Relaxed structures from a DFT study of the gas-phase reaction SiCl3(CH2CH2CH3) + SiH(OSiH3)3 → SiHCl2(CH2CH2CH3) + SiCl(OSiH3)3; second reactant: a molecular model of a hydride, surface modeled: silica

They can include metastable forms and fragments. Learned potentials proposed many of the starting structures.

A free molecule (3 C, 2 Cl, 8 H and 1 Si atoms, singlet), relaxed in ωB97X-D3(BJ):
14
pbc="F F F"
C 1.301 0.54 1.551
H 1.496 1.522 2.01
H 0.966 -0.145 2.347
H 2.257 0.155 1.16
C 0.256 0.644 0.44
H -0.68 1.062 0.848
H 0.599 1.359 -0.327
C -0.043 -0.706 -0.225
H 0.878 -1.137 -0.66
H -0.405 -1.436 0.521
Si -1.304 -0.633 -1.577
H -1.573 -1.942 -2.203
Cl -0.671 0.642 -3.05
Cl -3.077 0.077 -0.836
